Relaxed structures from a DFT study of these cases:
- bulk polar (Pca21) Hf0.5Zr0.5O2; ordered alloy, stress-free
- bulk bcc W; stress-free
- a shorted capacitor of polar (Pca21) Hf0.5Zr0.5O2 (001) between W(110) electrodes; 8 cation planes thick, ordered alloy, bcc W strained to fit the film, abrupt single-domain model

They can include metastable forms, forms that only their symmetry keeps from distorting, and reference structures, such as a clean host or a free molecule. Many lattices were held, and may come from another functional. Learned potentials proposed many of the starting structures, and made any amorphous part.

A periodic stack of film and electrode (24 Hf, 3 N, 96 O, 55 W and 24 Zr atoms), relaxed in r2SCAN+rVV10 with its third lattice vector free:
202
Lattice="5.2453 0 0 0.0046 15.1053 0 1.12 -7.1998 31.878" pbc="T T T"
Zr 2.54 7.539 0.002
Hf 5.114 10.024 0.067
O 0.769 6.615 0.591
O 3.394 10.997 0.631
O 3.387 0.938 0.65
O 0.769 1.551 0.743
O 3.451 5.973 0.763
O 0.825 11.622 0.799
O 1.415 8.984 1.101
O 4.022 13.605 1.132
O 4.015 3.526 1.172
O 1.372 4.035 1.172
O 4.048 8.612 1.19
O 1.384 14.095 1.152
Hf 0.172 7.606 2.449
Zr 2.784 -0.048 2.454
Hf 0.175 2.607 2.476
Zr 2.801 4.923 2.509
Zr 2.77 10.018 2.465
Hf 0.175 12.71 2.48
O 1.937 6.662 3.124
O 4.56 0.919 3.181
O 1.939 1.645 3.178
O 4.574 5.942 3.2
O 4.547 10.996 3.152
O 1.923 11.706 3.198
O 3.877 3.572 3.734
O 1.226 3.982 3.731
O 3.846 8.63 3.698
O 1.197 9.007 3.67
O 3.858 13.668 3.705
O 1.223 14.069 3.715
Hf 5.076 -0.085 5.001
Zr 2.46 2.599 5.028
Hf 5.088 4.941 5.018
Zr 2.466 7.636 4.987
Hf 5.079 9.986 4.977
Zr 2.461 12.682 5.013
O 3.319 0.88 5.68
O 0.684 1.617 5.699
O 3.313 5.912 5.653
O 0.693 6.657 5.676
O 3.326 10.956 5.658
O 0.686 11.69 5.688
O 4.038 8.61 6.235
O 1.393 9.023 6.221
O 1.381 -1.047 6.255
O 4.03 3.572 6.264
O 1.386 3.983 6.261
O 4.034 13.645 6.257
Zr 2.795 -0.082 7.542
Hf 5.419 2.615 7.536
Zr 2.799 4.963 7.537
Hf 5.43 7.658 7.511
Zr 2.802 9.995 7.52
Hf 5.425 12.687 7.527
O 4.565 0.908 8.226
O 1.944 1.65 8.186
O 4.587 5.939 8.184
O 1.955 6.699 8.163
O 4.575 10.978 8.2
O 1.95 11.727 8.178
O 3.872 -1.457 8.796
O 1.226 -1.043 8.79
O 3.878 3.582 8.783
O 1.232 3.991 8.78
O 3.883 8.616 8.77
O 1.236 9.035 8.764
Hf 5.088 4.955 10.043
Zr 2.469 7.649 10.048
Hf 5.086 9.983 10.042
Hf 5.073 -0.097 10.063
Zr 2.466 2.606 10.056
Zr 2.454 12.676 10.066
O 3.311 0.877 10.731
O 0.679 1.624 10.723
O 3.305 5.9 10.658
O 0.682 6.682 10.688
O 3.308 10.94 10.681
O 0.676 11.706 10.724
O 4.017 -1.464 11.342
O 1.372 -1.044 11.32
O 4.026 3.576 11.301
O 1.389 3.989 11.297
O 4.034 8.609 11.31
O 1.386 9.035 11.291
Hf 5.416 2.62 12.55
Hf 5.425 -2.421 12.596
Zr 2.789 -0.098 12.605
Zr 2.812 4.976 12.565
Hf 5.456 7.658 12.557
Zr 2.808 10.005 12.569
O 4.642 5.897 13.143
O 2.016 6.748 13.126
O 1.929 1.65 13.217
O 4.594 10.943 13.207
O 1.984 11.762 13.185
O 4.561 0.915 13.283
O 3.896 3.57 13.834
O 1.241 3.989 13.805
O 1.269 9.054 13.824
O 3.877 -1.472 13.892
O 1.22 -1.02 13.852
O 3.917 8.603 13.853
Hf 5.091 4.959 15.049
Zr 2.416 -2.429 15.126
Hf 5.017 -0.08 15.126
Zr 2.456 2.594 15.057
Zr 2.489 7.666 15.083
Hf 5.064 9.952 15.089
O 3.301 5.869 15.514
O 0.681 6.732 15.542
O 0.608 -3.371 15.597
O 3.238 0.855 15.716
O 3.304 10.94 15.706
O 0.68 1.605 15.868
O 1.374 3.987 16.312
O 1.353 9.066 16.348
O 1.249 -1.042 16.364
O 3.96 3.549 16.383
O 3.88 -1.419 16.49
O 4.017 8.592 16.48
Hf 5.316 -2.509 17.5
Zr 2.855 5.003 17.512
Hf 5.554 7.582 17.515
Hf 5.433 2.738 17.569
Zr 2.605 -0.092 17.676
Zr 2.763 9.976 17.656
O 4.921 5.661 17.812
O 2.285 6.86 17.855
O 1.944 -3.258 17.978
O 3.983 1.344 18.215
O 4.623 10.803 18.153
O 1.359 1.408 18.6
N 0.672 -1.193 19.001
N 1.47 4.103 18.984
N 1.319 8.754 19.042
W 5.291 5.454 19.909
W 1.844 -2.676 20.038
W 2.601 7.13 19.992
W 4.52 -4.077 20.197
W 4.212 -1.324 20.252
W 3.739 1.467 20.256
W 3.1 4.215 20.319
W 4.972 8.278 20.323
W 1.325 0.132 20.366
W 0.834 2.724 20.368
W 2.219 9.795 20.489
W 5.557 -1.976 22.427
W 1.695 4.927 22.409
W 4.072 6.245 22.386
W 1.219 7.589 22.4
W 5.983 -4.686 22.472
W 3.162 -3.291 22.468
W 2.703 -0.608 22.461
W 5.07 0.759 22.485
W 2.233 2.148 22.509
W 4.6 3.526 22.47
W 3.627 8.991 22.49
W 1.724 -2.65 24.65
W 2.678 6.933 24.636
W 2.187 -5.416 24.651
W 4.572 -4.024 24.653
W 4.113 -1.283 24.691
W 1.26 0.08 24.68
W 3.649 1.453 24.691
W 6.03 2.838 24.662
W 3.151 4.219 24.673
W 5.529 5.584 24.656
W 5.065 8.313 24.656
W 6.021 -4.725 26.838
W 3.142 -3.364 26.843
W 3.612 8.987 26.841
W 5.522 -1.967 26.882
W 2.678 -0.596 26.896
W 5.065 0.747 26.915
W 2.196 2.116 26.876
W 4.578 3.507 26.875
W 1.731 4.915 26.896
W 4.105 6.264 26.883
W 1.234 7.632 26.896
W 4.539 -4.142 28.926
W 1.781 -2.626 28.947
W 3.243 4.151 28.937
W 6.074 2.854 29.004
W 5.023 8.396 28.989
W 2.111 -5.421 29.103
W 4.105 -1.38 29.13
W 1.151 -0.053 29.147
W 3.583 1.321 29.108
W 2.662 7.044 29.091
W 5.537 5.487 29.154
O 2.49 2.786 30.364
O 5.332 1.525 30.465
O 4.486 7.005 30.466
O 1.809 -3.848 30.627
O 4.422 -2.964 30.639
O 1.711 6.182 30.708
Zr 3.535 -4.589 31.817
Hf 6.168 -2.287 31.809
Zr 3.555 5.463 31.803
Hf 6.193 7.846 31.841

A periodic stack of film and electrode (24 Hf, 3 N, 96 O, 55 W and 24 Zr atoms), relaxed in r2SCAN+rVV10 with its third lattice vector free:
202
Lattice="5.2453 0 0 0.0046 15.1053 0 1.6533 4.8252 31.9509" pbc="T T T"
Hf 5.095 10.133 0.011
Zr 2.473 7.493 0.202
O 3.416 0.904 0.595
O 0.784 1.518 0.681
O 0.769 6.522 0.749
O 3.386 11.006 0.746
O 3.478 5.901 0.8
O 0.836 11.649 0.83
O 4.051 8.612 1.123
O 1.357 9.018 1.106
O 4.066 13.587 1.077
O 1.447 14.044 1.098
O 4.018 3.461 1.175
O 1.406 3.958 1.156
Zr 2.798 15.03 2.4
Hf 0.193 2.557 2.454
Zr 2.801 4.892 2.524
Hf 0.131 7.605 2.475
Zr 2.759 10.029 2.487
Hf 0.182 12.696 2.475
O 1.938 6.66 3.126
O 4.57 0.887 3.152
O 1.955 1.615 3.152
O 4.55 5.94 3.248
O 4.539 11.001 3.196
O 1.898 11.676 3.243
O 3.882 3.545 3.733
O 1.219 3.957 3.721
O 3.827 8.624 3.69
O 1.177 8.982 3.692
O 3.844 13.654 3.678
O 1.224 14.059 3.693
Zr 2.458 2.574 5.018
Hf 5.081 4.916 5.025
Zr 2.458 7.615 4.994
Hf 5.076 9.98 4.991
Zr 2.464 12.672 5.013
Hf 5.079 15 4.981
O 3.318 0.861 5.666
O 0.679 1.598 5.682
O 3.31 5.894 5.676
O 0.696 6.626 5.697
O 3.322 10.946 5.684
O 0.69 11.669 5.711
O 4.035 8.59 6.239
O 1.391 8.998 6.241
O 4.037 13.629 6.242
O 1.383 14.042 6.244
O 4.021 3.55 6.267
O 1.383 3.957 6.26
Hf 5.413 2.596 7.531
Zr 2.788 4.945 7.543
Hf 5.421 7.638 7.523
Zr 2.797 9.974 7.531
Hf 5.417 12.663 7.526
Zr 2.796 15.007 7.53
O 1.941 1.634 8.175
O 4.571 5.924 8.205
O 1.937 6.67 8.196
O 4.567 10.956 8.22
O 1.942 11.701 8.184
O 4.569 15.991 8.208
O 3.867 3.563 8.787
O 1.218 3.971 8.785
O 3.87 8.591 8.785
O 1.224 9.009 8.793
O 3.867 13.628 8.778
O 1.225 14.041 8.778
Hf 5.074 14.989 10.044
Zr 2.452 2.587 10.053
Hf 5.073 4.935 10.052
Zr 2.448 7.63 10.072
Hf 5.068 9.953 10.062
Zr 2.451 12.646 10.057
O 3.293 5.885 10.69
O 0.67 6.652 10.732
O 3.294 10.91 10.704
O 0.664 11.682 10.708
O 3.3 15.954 10.695
O 0.67 16.715 10.707
O 4.012 3.555 11.311
O 1.373 3.969 11.304
O 4.014 8.577 11.331
O 1.366 9.009 11.344
O 4.018 13.616 11.306
O 1.369 14.035 11.305
Hf 5.413 2.593 12.548
Zr 2.791 4.946 12.579
Hf 5.428 7.635 12.595
Zr 2.805 9.975 12.605
Hf 5.416 12.651 12.564
Zr 2.795 14.992 12.568
O 4.606 5.874 13.193
O 1.975 6.704 13.196
O 4.611 10.902 13.202
O 1.972 11.741 13.162
O 4.578 15.972 13.213
O 1.944 16.741 13.181
O 3.882 3.531 13.848
O 1.236 3.964 13.823
O 3.875 13.604 13.831
O 1.224 14.05 13.838
O 3.903 8.563 13.872
O 1.257 9.024 13.912
Zr 2.438 2.528 15.065
Hf 5.061 4.889 15.055
Zr 2.449 7.64 15.128
Hf 5.057 9.964 15.117
Zr 2.408 12.693 15.086
Hf 5.039 14.993 15.076
O 3.308 5.868 15.617
O 5.901 6.662 15.644
O 3.251 10.913 15.574
O 5.891 11.715 15.624
O 3.238 15.888 15.643
O 5.875 16.706 15.734
O 1.346 3.867 16.347
O 3.945 3.578 16.427
O 3.94 8.661 16.418
O 3.976 13.582 16.386
O 1.269 14.101 16.411
O 1.299 8.945 16.56
Hf 5.263 7.497 17.528
Zr 2.697 4.928 17.575
Zr 2.754 10.131 17.552
Hf 5.419 12.684 17.575
Hf 5.374 17.721 17.566
Zr 2.831 14.825 17.661
O 4.746 10.803 17.928
O 2.124 12.059 17.888
O 6.001 5.658 18.003
O 3.339 6.809 18.038
O 4.14 16.261 18.096
O 1.499 16.359 18.487
W 5.971 5.363 20.003
W 4.887 10.78 19.981
W 2.13 12.286 19.983
W 3.194 6.793 20.052
W 1.331 17.759 20.143
W 3.651 4.003 20.186
W 4.453 13.62 20.171
W 1.537 14.977 20.165
W 4.073 16.392 20.152
W 5.506 8.143 20.316
W 2.589 9.493 20.302
W 2.147 4.712 22.318
W 3.56 11.577 22.331
W 5.943 12.908 22.293
W 3.069 14.305 22.32
W 5.477 15.7 22.331
W 2.615 17.053 22.346
W 5.027 18.451 22.336
W 4.527 6.06 22.351
W 1.661 7.395 22.367
W 4.037 8.818 22.375
W 1.173 10.226 22.353
W 3.564 4.011 24.543
W 2.593 9.504 24.544
W 4.985 10.877 24.539
W 2.148 12.253 24.52
W 4.544 13.633 24.527
W 1.679 14.988 24.535
W 4.056 16.382 24.54
W 6.44 17.753 24.546
W 5.944 5.368 24.56
W 3.083 6.748 24.554
W 5.461 8.125 24.562
W 3.569 11.549 26.745
W 3.107 14.307 26.73
W 5.506 15.71 26.718
W 2.11 4.694 26.777
W 4.476 6.032 26.758
W 1.644 7.425 26.76
W 4.028 8.783 26.773
W 6.41 10.17 26.764
W 5.961 12.907 26.754
W 2.627 17.086 26.778
W 4.97 18.424 26.781
W 4.655 13.54 28.842
W 5.868 5.397 28.919
W 5.316 7.957 28.914
W 2.53 9.459 28.898
W 1.759 15.039 28.923
W 4.148 16.218 28.866
W 2.929 6.723 29.031
W 4.986 10.702 29.044
W 2.208 12.242 28.952
W 6.418 17.791 29.012
W 3.544 19.161 29.052
N 6.745 10.779 30.118
N 3.919 12.179 30.145
O 6.301 13.642 30.295
O 5.724 16.317 30.321
N 5.225 19.07 30.317
O 3.044 15.422 30.51
O 2.456 8.198 30.587
O 2.491 18.284 30.65
O 5.032 8.988 30.668
Zr 4.106 7.397 31.849
Zr 4.15 17.452 31.768
Hf 6.757 19.812 31.841
Hf 6.734 9.657 31.913

A periodic stack of film and electrode (24 Hf, 96 O, 55 W and 24 Zr atoms), relaxed in r2SCAN+rVV10 with its third lattice vector free:
199
Lattice="5.2453 0 0 0.0046 15.1053 0 -0.3653 3.6179 31.7513" pbc="T T T"
Hf 5.102 10.024 0.062
O 3.373 0.936 0.643
O 0.752 6.615 0.582
O 3.383 10.995 0.627
O 0.752 1.553 0.742
O 3.435 5.973 0.76
O 0.814 11.621 0.794
O 1.401 8.983 1.098
O 4.012 13.603 1.128
O 1.374 14.095 1.148
O 3.999 3.526 1.169
O 1.354 4.037 1.169
O 4.033 8.612 1.184
Hf 0.156 7.606 2.447
Hf 0.159 2.61 2.476
Zr 2.785 4.925 2.508
Zr 2.759 10.015 2.464
Hf 0.163 12.706 2.478
Zr 2.777 15.057 2.453
O 1.919 6.663 3.123
O 4.534 10.992 3.149
O 4.548 0.917 3.172
O 1.926 1.648 3.17
O 4.557 5.943 3.199
O 1.911 11.704 3.192
O 3.862 3.572 3.732
O 1.211 3.985 3.73
O 3.831 8.626 3.698
O 1.182 9.007 3.671
O 3.845 13.664 3.698
O 1.21 14.068 3.709
Zr 2.443 2.599 5.027
Hf 5.071 4.942 5.018
Zr 2.446 7.636 4.991
Hf 5.062 9.982 4.979
Zr 2.447 12.68 5.011
Hf 5.066 15.019 4.996
O 3.299 0.876 5.664
O 0.665 1.621 5.688
O 3.296 5.913 5.653
O 0.677 6.655 5.683
O 3.308 10.95 5.656
O 0.669 11.688 5.679
O 4.018 8.605 6.24
O 1.373 9.022 6.23
O 4.018 13.642 6.247
O 1.369 14.056 6.246
O 4.011 3.573 6.262
O 1.367 3.985 6.26
Hf 0.158 2.619 7.533
Zr 2.781 4.965 7.539
Hf 0.167 7.659 7.522
Zr 2.789 9.99 7.526
Hf 0.162 12.681 7.521
Zr 2.784 15.024 7.532
O 1.933 1.657 8.169
O 4.565 5.942 8.192
O 1.933 6.697 8.178
O 4.56 10.969 8.202
O 1.937 11.724 8.162
O 4.561 16.007 8.2
O 3.861 3.584 8.783
O 1.215 3.996 8.783
O 3.866 8.609 8.782
O 1.221 9.033 8.785
O 3.862 13.644 8.776
O 1.217 14.059 8.776
Hf 5.066 4.957 10.05
Hf 5.066 15.01 10.042
Zr 2.445 2.609 10.051
Zr 2.443 7.651 10.069
Hf 5.062 9.973 10.057
Zr 2.445 12.667 10.052
O 0.656 1.635 10.696
O 3.284 5.904 10.677
O 0.661 6.679 10.717
O 3.287 10.928 10.689
O 0.655 11.705 10.694
O 3.291 15.972 10.685
O 4.003 3.575 11.305
O 1.365 3.992 11.3
O 4.007 8.598 11.326
O 1.359 9.033 11.337
O 4.009 13.635 11.302
O 1.362 14.057 11.301
Hf 0.16 2.616 12.544
Zr 2.785 4.968 12.576
Hf 0.178 7.658 12.592
Zr 2.802 9.996 12.601
Hf 0.166 12.674 12.561
Zr 2.79 15.013 12.566
O 1.969 11.763 13.15
O 1.933 1.659 13.171
O 4.603 5.893 13.176
O 1.971 6.73 13.181
O 4.607 10.921 13.19
O 4.574 15.99 13.2
O 3.877 3.551 13.839
O 1.231 3.987 13.817
O 3.872 13.624 13.826
O 1.221 14.072 13.833
O 3.901 8.584 13.867
O 1.255 9.048 13.905
Hf 5.055 4.912 15.048
Zr 2.428 2.55 15.062
Zr 2.446 7.663 15.125
Hf 5.056 9.987 15.113
Zr 2.407 12.714 15.084
Hf 5.036 15.018 15.072
O 3.295 5.885 15.594
O 0.645 6.69 15.629
O 3.247 10.934 15.567
O 0.64 11.74 15.612
O 3.231 15.909 15.63
O 0.621 16.732 15.724
O 1.339 3.891 16.343
O 3.939 3.602 16.414
O 3.941 8.686 16.413
O 3.972 13.608 16.381
O 1.264 14.124 16.404
O 1.301 8.971 16.554
Hf 0.023 7.524 17.525
Hf 0.116 2.652 17.572
Zr 2.699 4.946 17.569
Zr 2.759 10.154 17.556
Hf 0.171 12.708 17.57
Zr 2.823 14.852 17.653
O 4.745 10.829 17.927
O 2.123 12.083 17.88
O 0.765 5.689 17.992
O 3.345 6.827 18.016
O 4.126 16.296 18.085
O 1.485 16.384 18.471
W 0.728 5.37 19.992
W 3.213 6.84 20.031
W 4.901 10.83 19.992
W 2.131 12.309 19.976
W 1.335 2.673 20.143
W 4.071 16.391 20.133
W 3.657 4.021 20.173
W 4.452 13.641 20.168
W 1.541 15.009 20.161
W 0.27 8.172 20.304
W 2.593 9.523 20.3
W -0.213 3.353 22.316
W 2.162 4.739 22.296
W 4.544 6.084 22.326
W 1.675 7.42 22.344
W 1.188 10.265 22.349
W 3.567 11.602 22.323
W 0.698 12.935 22.299
W 3.071 14.325 22.318
W 0.234 15.715 22.329
W 2.626 17.071 22.344
W 4.051 8.85 22.359
W 3.576 4.027 24.524
W 0.712 5.392 24.523
W 3.109 6.777 24.518
W 0.243 8.165 24.527
W 2.603 9.534 24.545
W -0.255 10.906 24.543
W 2.148 12.282 24.529
W 4.535 13.651 24.527
W 1.664 15.011 24.539
W 1.201 17.766 24.528
W 4.052 16.39 24.552
W 2.125 4.701 26.718
W 4.536 6.088 26.7
W 1.658 7.454 26.714
W 0.703 12.933 26.738
W 3.09 14.314 26.744
W -0.261 3.345 26.778
W 4.03 8.842 26.755
W 1.181 10.224 26.764
W 3.566 11.557 26.774
W 0.243 15.735 26.768
W 2.616 17.078 26.762
W 3.046 6.671 28.803
W 0.284 8.188 28.809
W 1.757 14.968 28.807
W 3.53 4.108 28.861
W 4.593 13.665 28.87
W 0.622 5.394 28.98
W 2.622 9.436 28.994
W 4.907 10.756 29.008
W 2.101 12.138 28.975
W 4.044 16.295 29.026
W 1.175 17.867 28.973
O 1.001 13.602 30.23
O 3.846 12.338 30.329
O 2.996 17.819 30.335
O 0.305 6.968 30.493
O 2.914 7.855 30.511
O 0.218 16.995 30.578
Zr 2.031 6.227 31.691
Hf 4.665 8.528 31.678
Zr 2.157 11.156 31.747
Zr 2.061 16.282 31.676
Hf 4.699 18.663 31.714
